Relaxed structures: Fm-3m ZrO2(110) on R-3m NaTmS2(10-14)

5 cells of ZrO2(110) on 3 of NaTmS2(10-14), with [1-11] along [3-2-1-1]; the film is strained by +4.6% and −2.7% in the plane and +0.8% along its normal. The learned potential PET-MAD placed the film on the substrate, for up to three pairs of terminations. DFT then relaxed up to 6 Å on each side of the interface, with the rest of the substrate held and the rest of the film rigid, and the same atoms of each slab alone.

The interface (21 Na, 110 O, 42 S, 21 Tm and 55 Zr atoms), relaxed in r2SCAN+rVV10:
249
Lattice="3.896 7.9459 0 -7.792 7.9459 0 0 0 51.2" pbc="T T F"
S -5.841 6.443 6.537
S -1.945 6.443 6.537
S 1.951 6.443 6.537
S -1.947 2.208 6.748
Na -3.893 4.378 6.667
Na 0.003 4.378 6.667
S -5.843 10.154 6.748
S -1.947 10.154 6.748
Na -3.893 12.323 6.667
Tm 0.001 0.276 6.835
Tm -3.895 8.222 6.835
Tm 0.001 8.222 6.835
S 0 0.431 9.483
Tm -1.948 2.361 9.482
Na -5.845 6.289 9.476
Na -1.949 6.289 9.476
Na 1.947 6.289 9.476
S -3.896 8.377 9.483
S 0 8.377 9.483
Tm -5.844 10.307 9.482
Tm -1.948 10.307 9.482
S -3.897 4.237 9.574
S -0.001 4.237 9.574
S -3.897 12.183 9.574
Na 0 0.305 12.334
S -1.948 2.413 12.251
Tm -3.896 4.278 12.334
Tm 0 4.278 12.334
Na -3.896 8.251 12.334
Na 0 8.251 12.334
S -5.844 10.359 12.251
S -1.948 10.359 12.251
Tm -3.896 12.224 12.334
S -5.844 6.143 12.417
S -1.948 6.143 12.417
S 1.948 6.143 12.417
S -3.896 4.323 15.032
S 0 4.323 15.032
S -3.896 12.269 15.032
Na -1.948 2.215 15.115
Tm -5.844 6.188 15.115
Tm -1.948 6.188 15.115
Tm 1.948 6.188 15.115
Na -5.844 10.161 15.115
Na -1.948 10.161 15.115
S 0 0.107 15.199
S -3.896 8.053 15.199
S 0 8.053 15.199
S -5.844 6.233 17.813
S -1.948 6.233 17.813
S 1.948 6.233 17.813
Tm 0 0.152 17.896
Na -3.896 4.125 17.896
Na 0 4.125 17.896
Tm -3.896 8.098 17.896
Tm 0 8.098 17.896
Na -3.896 12.071 17.896
S -1.948 2.018 17.98
S -5.844 9.963 17.98
S -1.948 9.963 17.98
S 0.052 0.183 20.584
S -3.909 8.165 20.608
S -0.017 8.175 20.564
Tm -1.871 2.077 20.699
Na -5.775 5.988 20.691
Na -1.942 5.985 20.701
Na 1.843 6.043 20.689
Tm -1.967 10.049 20.679
Tm -5.856 10.074 20.682
S -3.925 11.931 20.712
S 0.044 11.825 20.794
S 0.011 3.917 20.897
Na -0.28 7.925 23.211
Na -3.799 15.718 23.271
S -1.757 2.006 23.411
Na -3.974 7.901 23.432
S -2.045 10.094 23.361
Tm -4.047 12.182 23.395
S -5.722 10.13 23.511
Tm 0.075 11.652 23.506
S 1.691 5.978 23.561
S -1.9 13.581 23.645
S -2.163 5.745 23.654
Tm -0.018 4.027 24.082
O -4.027 12.174 25.616
O 0.14 11.579 25.778
O 0.505 2.805 25.963
O -0.426 5.199 26.039
O -1.533 7.582 26.086
O -6.067 8.441 26.137
O 1.419 9.124 26.147
O -2.956 10.04 26.244
Zr -5.045 10.372 26.244
Zr -1.976 12.122 26.182
Zr -2.634 5.821 26.267
O -4.66 5.96 26.262
O 2.639 6.913 26.27
Zr 0.493 7.295 26.419
Zr -0.398 0.941 26.469
Zr 0.756 10.487 27.592
Zr 0.032 4.053 27.711
Zr -5.387 7.26 27.721
Zr -2.263 8.861 27.725
O -5.664 11.779 27.698
O -2.67 13.343 27.708
Zr -4.662 13.608 27.776
O -2.196 4.574 27.866
O -3.257 7.087 27.922
O -1.307 11.043 27.901
O -1.02 2.236 27.957
O 0.895 6.137 28.018
O -0.185 8.619 27.986
O -4.581 9.322 27.992
O -7.565 7.787 28.066
O 0.976 2.252 29.84
O -0.264 4.586 29.764
O -4.519 5.402 29.779
O 2.874 6.181 29.769
O -5.658 7.783 29.813
O -2.532 9.418 29.771
O 0.568 10.97 29.755
O -3.719 11.761 29.79
Zr -2.485 5.258 29.907
O -1.393 6.974 29.895
O 1.758 8.549 29.925
Zr -4.792 10.025 29.935
Zr -1.673 11.609 29.913
Zr -0.114 0.534 29.97
Zr 0.628 6.885 29.962
O -0.754 1.745 31.645
Zr 0.21 3.739 31.645
O -1.941 4.141 31.646
O 1.175 5.73 31.646
O -3.092 6.513 31.645
Zr -5.244 6.917 31.645
O 0.025 8.102 31.645
Zr -2.127 8.506 31.645
O -4.279 8.908 31.646
Zr 0.99 10.095 31.645
O -1.162 10.497 31.646
O -5.43 11.28 31.645
O -2.313 12.869 31.645
Zr -4.465 13.274 31.645
O -3.5 15.265 31.646
Zr -0.179 0.56 33.456
O 0.786 2.551 33.457
O -0.365 4.923 33.456
Zr -2.517 5.328 33.456
O -4.669 5.73 33.457
O 2.752 6.513 33.456
Zr 0.6 6.917 33.456
O -1.552 7.319 33.457
O -5.819 8.102 33.456
O 1.565 8.908 33.457
O -2.702 9.691 33.456
Zr -4.854 10.095 33.456
O 0.414 11.28 33.456
Zr -1.738 11.684 33.456
O -3.889 12.086 33.457
O -0.754 1.745 35.267
Zr 0.21 3.739 35.267
O -1.941 4.141 35.268
O 1.175 5.73 35.268
O -3.092 6.513 35.267
Zr -5.244 6.917 35.267
O 0.025 8.102 35.267
Zr -2.127 8.506 35.267
O -4.279 8.908 35.268
Zr 0.99 10.095 35.267
O -1.162 10.497 35.268
O -5.43 11.28 35.267
O -2.313 12.869 35.267
Zr -4.465 13.274 35.267
O -3.5 15.265 35.268
Zr -0.179 0.56 37.078
O 0.786 2.551 37.079
O -0.365 4.923 37.078
Zr -2.517 5.328 37.078
O -4.669 5.73 37.079
O 2.752 6.513 37.078
Zr 0.6 6.917 37.078
O -1.552 7.319 37.079
O -5.819 8.102 37.078
O 1.565 8.908 37.079
O -2.702 9.691 37.078
Zr -4.854 10.095 37.078
O 0.414 11.28 37.078
Zr -1.738 11.684 37.078
O -3.889 12.086 37.079
O -0.754 1.745 38.889
Zr 0.21 3.739 38.889
O -1.941 4.141 38.89
O 1.175 5.73 38.89
O -3.092 6.513 38.889
Zr -5.244 6.917 38.889
O 0.025 8.102 38.889
Zr -2.127 8.506 38.889
O -4.279 8.908 38.89
Zr 0.99 10.095 38.889
O -1.162 10.497 38.89
O -5.43 11.28 38.889
O -2.313 12.869 38.889
Zr -4.465 13.274 38.889
O -3.5 15.265 38.89
Zr -0.137 0.526 40.553
O 0.942 2.254 40.644
Zr -2.475 5.294 40.553
O -4.512 5.433 40.644
Zr 0.642 6.883 40.553
O -1.395 7.022 40.644
O 1.721 8.611 40.644
Zr -4.812 10.062 40.553
Zr -1.695 11.651 40.553
O -3.733 11.789 40.644
O -0.246 4.66 40.786
O 2.871 6.249 40.786
O -5.7 7.838 40.786
O -2.583 9.427 40.786
O 0.533 11.016 40.786
O -2.256 4.787 42.573
O 0.861 6.376 42.573
O -7.71 7.965 42.573
O -4.594 9.554 42.573
O -1.477 11.143 42.573
O -1.104 2.468 42.694
O -3.442 7.236 42.694
O -0.325 8.825 42.694
O -5.779 12.003 42.694
O -2.662 13.592 42.694
Zr -0.065 4.299 42.946
Zr -5.52 7.477 42.946
Zr -2.403 9.067 42.946
Zr 0.714 10.656 42.946
Zr -4.74 13.834 42.946
Zr -0.473 1.177 44.151
Zr -2.81 5.944 44.151
Zr 0.306 7.533 44.151
Zr -5.148 10.712 44.151
Zr -2.031 12.301 44.151
O 0.568 3.007 44.547
O -3.785 3.955 44.468
O -0.668 5.544 44.468
O -4.886 6.185 44.547
O 2.449 7.133 44.468
O -1.769 7.774 44.547
O -6.122 8.723 44.468
O 1.348 9.364 44.547
O -3.005 10.312 44.468
O -4.107 12.542 44.547

The strained slab of Fm-3m ZrO2(110) alone (110 O and 55 Zr atoms), relaxed in r2SCAN+rVV10:
165
Lattice="3.896 7.9459 0 -7.792 7.9459 0 0 0 32" pbc="T T F"
O 0.615 2.967 6.731
O -4.838 6.146 6.731
O -1.722 7.735 6.731
O 1.395 9.324 6.731
O -4.059 12.502 6.731
O -3.733 3.905 6.811
O -0.616 5.494 6.811
O 2.5 7.083 6.811
O -6.071 8.672 6.811
O -2.954 10.262 6.812
Zr -0.42 1.127 7.12
Zr -2.758 5.895 7.12
Zr 0.359 7.484 7.12
Zr -5.096 10.662 7.12
Zr -1.978 12.252 7.12
Zr -0.01 4.242 8.328
Zr -5.464 7.421 8.328
Zr -2.348 9.01 8.328
Zr 0.769 10.599 8.328
Zr -4.685 13.777 8.328
O -1.042 2.396 8.59
O -3.38 7.164 8.59
O -0.263 8.753 8.59
O -5.718 11.931 8.591
O -2.601 13.52 8.591
O -2.193 4.716 8.687
O 0.923 6.305 8.687
O -7.648 7.894 8.687
O -4.531 9.483 8.687
O -1.414 11.072 8.687
O -0.192 4.612 10.486
O 2.925 6.201 10.486
O -5.646 7.79 10.486
O -2.529 9.38 10.486
O 0.587 10.969 10.486
O 0.988 2.207 10.616
O -4.466 5.385 10.616
O -1.349 6.974 10.616
O 1.767 8.563 10.616
O -3.687 11.742 10.616
Zr -0.094 0.478 10.705
Zr -2.432 5.246 10.705
Zr 0.685 6.835 10.705
Zr -4.769 10.014 10.705
Zr -1.652 11.603 10.705
O -0.708 1.705 12.377
Zr 0.257 3.699 12.377
O -1.895 4.101 12.378
O 1.222 5.69 12.378
O -3.046 6.473 12.377
Zr -5.197 6.877 12.377
O 0.071 8.062 12.377
Zr -2.081 8.466 12.377
O -4.233 8.868 12.378
Zr 1.036 10.055 12.377
O -1.116 10.457 12.378
O -5.383 11.24 12.377
O -2.266 12.829 12.377
Zr -4.418 13.234 12.377
O -3.453 15.225 12.378
Zr -0.133 0.52 14.188
O 0.832 2.511 14.189
O -0.318 4.883 14.188
Zr -2.47 5.288 14.188
O -4.622 5.69 14.189
O 2.798 6.473 14.188
Zr 0.647 6.877 14.188
O -1.505 7.279 14.189
O -5.773 8.062 14.188
O 1.611 8.868 14.189
O -2.656 9.651 14.188
Zr -4.808 10.055 14.188
O 0.461 11.24 14.188
Zr -1.691 11.644 14.188
O -3.843 12.046 14.189
O -0.708 1.705 15.999
Zr 0.257 3.699 15.999
O -1.895 4.101 16
O 1.222 5.69 16
O -3.046 6.473 15.999
Zr -5.197 6.877 15.999
O 0.071 8.062 15.999
Zr -2.081 8.466 15.999
O -4.233 8.868 16
Zr 1.036 10.055 15.999
O -1.116 10.457 16
O -5.383 11.24 15.999
O -2.266 12.829 15.999
Zr -4.418 13.234 15.999
O -3.453 15.225 16
Zr -0.133 0.52 17.81
O 0.832 2.511 17.811
O -0.318 4.883 17.81
Zr -2.47 5.288 17.81
O -4.622 5.69 17.811
O 2.798 6.473 17.81
Zr 0.647 6.877 17.81
O -1.505 7.279 17.811
O -5.773 8.062 17.81
O 1.611 8.868 17.811
O -2.656 9.651 17.81
Zr -4.808 10.055 17.81
O 0.461 11.24 17.81
Zr -1.691 11.644 17.81
O -3.843 12.046 17.811
O -0.708 1.705 19.621
Zr 0.257 3.699 19.621
O -1.895 4.101 19.622
O 1.222 5.69 19.622
O -3.046 6.473 19.621
Zr -5.197 6.877 19.621
O 0.071 8.062 19.621
Zr -2.081 8.466 19.621
O -4.233 8.868 19.622
Zr 1.036 10.055 19.621
O -1.116 10.457 19.622
O -5.383 11.24 19.621
O -2.266 12.829 19.621
Zr -4.418 13.234 19.621
O -3.453 15.225 19.622
Zr -0.091 0.486 21.285
Zr -2.428 5.254 21.285
Zr 0.689 6.843 21.285
Zr -4.766 10.022 21.285
Zr -1.649 11.611 21.285
O 0.988 2.214 21.376
O -4.466 5.393 21.376
O -1.349 6.982 21.376
O 1.768 8.571 21.376
O -3.687 11.749 21.376
O -0.2 4.62 21.518
O 2.917 6.209 21.518
O -5.654 7.798 21.518
O -2.537 9.387 21.518
O 0.58 10.976 21.518
O -2.21 4.747 23.305
O 0.907 6.336 23.305
O -7.664 7.925 23.305
O -4.547 9.514 23.305
O -1.43 11.103 23.305
O -1.058 2.428 23.426
O -3.395 7.196 23.426
O -0.278 8.785 23.426
O -5.733 11.963 23.426
O -2.616 13.552 23.426
Zr -0.019 4.259 23.678
Zr -5.473 7.437 23.678
Zr -2.356 9.027 23.678
Zr 0.76 10.616 23.678
Zr -4.694 13.794 23.678
Zr -0.426 1.137 24.883
Zr -2.764 5.904 24.883
Zr 0.353 7.493 24.883
Zr -5.102 10.672 24.883
Zr -1.985 12.261 24.883
O -3.738 3.915 25.2
O -0.621 5.504 25.2
O 2.495 7.093 25.2
O -6.076 8.682 25.2
O -2.959 10.272 25.2
O 0.615 2.967 25.279
O -4.84 6.145 25.279
O -1.723 7.734 25.279
O 1.394 9.323 25.279
O -4.061 12.502 25.279
